Relaxed structures from a DFT study of anatase TiO2 with 1 Be for Ti and 1 O vacancy in 12 formula units; lowest arrangement found, stress-free

They can include metastable forms, forms that only their symmetry keeps from distorting, and reference structures, such as a clean host or a free molecule. Many lattices were held, and may come from another functional. Learned potentials proposed many of the starting structures, and made any amorphous part.

A crystal, started in the anatase structure (1 Be, 23 O and 11 Ti atoms), loosely relaxed in PBEsol with the lattice free:
35
Lattice="7.5675 0 0.0821 1.9433 5.5033 4.8597 1.9433 -5.5046 4.8612" pbc="T T T"
O 3.669 0.013 2.058
O 7.994 0.01 2.347
Ti 7.604 -1.731 2.426
Ti 7.602 1.754 2.417
Ti 3.808 -1.844 2.461
Ti 3.806 1.87 2.462
O 1.951 -2.071 2.78
O 1.949 2.095 2.776
O 5.722 -1.701 2.855
O 5.722 1.725 2.854
O 3.816 -2.014 4.401
O 7.59 -1.872 4.429
O 7.59 1.895 4.429
O 3.814 2.039 4.4
Ti 9.456 -2.094 4.816
Ti 5.726 -1.839 4.795
Ti 5.727 1.864 4.792
Ti 9.451 2.14 4.812
O 9.508 0.004 5.132
O 5.449 0.013 5.245
O 9.352 -3.95 5.274
O 5.762 -3.673 5.314
O 5.761 3.698 5.312
O 9.35 3.982 5.266
O 9.525 -1.895 6.728
O 9.525 1.922 6.717
O 5.957 -1.752 6.83
O 5.959 1.778 6.829
Ti 9.595 0.012 6.947
Ti 5.491 0.014 7.216
O 3.717 0.017 7.744
O 8.114 0.014 8.069
O 5.695 0.014 9.17
Be 4.087 0.018 9.475
Ti 7.394 0.012 9.734

A crystal, started in the anatase structure (1 Be, 23 O and 11 Ti atoms), loosely relaxed in PBEsol with the lattice free:
35
Lattice="7.4436 0.0136 -0.0099 1.8645 5.658 4.821 1.8439 -5.7198 4.9034" pbc="T T T"
O 7.577 0.109 1.869
O 3.643 0.002 1.999
Ti 3.752 1.909 2.325
Ti 3.705 -1.886 2.424
Ti 7.426 2.021 2.354
Ti 7.433 -1.548 2.492
O 5.586 1.905 2.776
O 1.879 1.994 2.785
O 1.862 -1.857 2.924
O 5.567 -1.81 2.889
O 3.751 1.733 4.33
O 7.422 1.885 4.312
O 7.434 -1.812 4.449
O 3.719 -1.857 4.472
Ti 1.877 1.714 4.692
Ti 5.572 1.84 4.843
Ti 5.573 -1.907 4.899
Ti 1.864 -1.816 4.891
O 7.494 5.355 4.922
Ti 5.759 5.591 4.871
O 9.227 -3.686 5.214
O 5.601 -3.826 5.277
O 5.643 -0.006 5.3
O 5.435 3.72 5.277
O 9.218 0.071 5.436
O 9.348 3.103 5.815
O 9.311 -1.896 6.848
O 5.638 -1.886 6.863
O 5.671 1.867 6.86
Be 9.25 -0.29 7.067
Ti 5.969 0.002 7.273
O 7.73 0.022 7.739
O 3.147 0.308 7.726
O 5.497 -0.112 9.064
Ti 3.618 0.247 9.408

A crystal, started in the anatase structure (BeTi11O23), relaxed in PBEsol with the lattice free:
{"group": "Cm", "cell": {"a": 10.526, "b": 11.034, "c": 7.559, "beta": 112.49}, "sites": [["Be", "2a", 0.3788, 0, 0.4708], ["O", "2a", 0.0485, 0.5, 0.1243], ["O", "2a", 0.0488, 0.5, 0.5511], ["O", "2a", 0.1062, 0, 0.4041], ["O", "2a", 0.1671, 0, 0.8595], ["O", "2a", 0.2858, 0, 0.2409], ["O", "2a", 0.3596, 0.5, 0.5187], ["O", "2a", 0.3755, 0.5, 0.0446], ["O", "4b", 0.0257, 0.1741, 0.6031], ["O", "4b", 0.0395, 0.1615, 0.0767], ["O", "4b", 0.1257, 0.3122, 0.3924], ["O", "4b", 0.1296, 0.3459, 0.8953], ["O", "4b", 0.2867, 0.3301, 0.7297], ["O", "4b", 0.2911, 0.3184, 0.2306], ["O", "4b", 0.3742, 0.1446, 0.5403], ["O", "4b", 0.3837, 0.1655, 0.0209], ["Ti", "2a", 0.0444, 0, 0.6011], ["Ti", "2a", 0.0835, 0, 0.1609], ["Ti", "2a", 0.3383, 0, 0.0395], ["Ti", "4b", 0.0854, 0.3372, 0.6241], ["Ti", "4b", 0.0894, 0.3314, 0.126], ["Ti", "4b", 0.3271, 0.3073, 0.5031], ["Ti", "4b", 0.3315, 0.3329, 0.0008]]}

A crystal, started in the anatase structure (BeTi11O23), relaxed in r2SCAN+rVV10 with the lattice free:
{"group": "Cm", "cell": {"a": 10.514, "b": 11.03, "c": 7.54, "beta": 112.34}, "sites": [["Be", "2a", 0.3785, 0, 0.471], ["O", "2a", 0.0487, 0.5, 0.5485], ["O", "2a", 0.0498, 0.5, 0.1303], ["O", "2a", 0.1073, 0, 0.4045], ["O", "2a", 0.1639, 0, 0.8629], ["O", "2a", 0.2872, 0, 0.2413], ["O", "2a", 0.3592, 0.5, 0.5148], ["O", "2a", 0.3759, 0.5, 0.0464], ["O", "4b", 0.0254, 0.1743, 0.6055], ["O", "4b", 0.0397, 0.1615, 0.076], ["O", "4b", 0.1252, 0.3103, 0.3924], ["O", "4b", 0.1299, 0.3481, 0.8959], ["O", "4b", 0.2865, 0.3317, 0.7292], ["O", "4b", 0.2916, 0.3162, 0.2303], ["O", "4b", 0.3742, 0.1436, 0.5428], ["O", "4b", 0.3834, 0.1648, 0.0159], ["Ti", "2a", 0.0444, 0, 0.6014], ["Ti", "2a", 0.0847, 0, 0.16], ["Ti", "2a", 0.3377, 0, 0.0375], ["Ti", "4b", 0.0847, 0.3378, 0.6242], ["Ti", "4b", 0.0893, 0.3318, 0.1259], ["Ti", "4b", 0.327, 0.3067, 0.503], ["Ti", "4b", 0.3322, 0.3332, 0.0004]]}

A crystal, started in the anatase structure (BeTi11O23), relaxed in LDA with the lattice free:
{"group": "Cm", "cell": {"a": 10.417, "b": 10.947, "c": 7.472, "beta": 112.31}, "sites": [["Be", "2a", 0.3786, 0, 0.4731], ["O", "2a", 0.0485, 0.5, 0.5478], ["O", "2a", 0.0486, 0.5, 0.1288], ["O", "2a", 0.108, 0, 0.4042], ["O", "2a", 0.1615, 0, 0.8663], ["O", "2a", 0.2878, 0, 0.2434], ["O", "2a", 0.359, 0.5, 0.5147], ["O", "2a", 0.3765, 0.5, 0.0465], ["O", "4b", 0.0265, 0.1738, 0.6048], ["O", "4b", 0.0394, 0.162, 0.0759], ["O", "4b", 0.1254, 0.3111, 0.3925], ["O", "4b", 0.1294, 0.3477, 0.8956], ["O", "4b", 0.287, 0.3322, 0.7292], ["O", "4b", 0.2916, 0.3172, 0.2302], ["O", "4b", 0.3746, 0.1445, 0.5425], ["O", "4b", 0.3827, 0.1649, 0.0159], ["Ti", "2a", 0.0451, 0, 0.602], ["Ti", "2a", 0.085, 0, 0.1578], ["Ti", "2a", 0.3377, 0, 0.0389], ["Ti", "4b", 0.0845, 0.3377, 0.6235], ["Ti", "4b", 0.0889, 0.3317, 0.1253], ["Ti", "4b", 0.3273, 0.3082, 0.503], ["Ti", "4b", 0.3322, 0.3332, 0.0005]]}
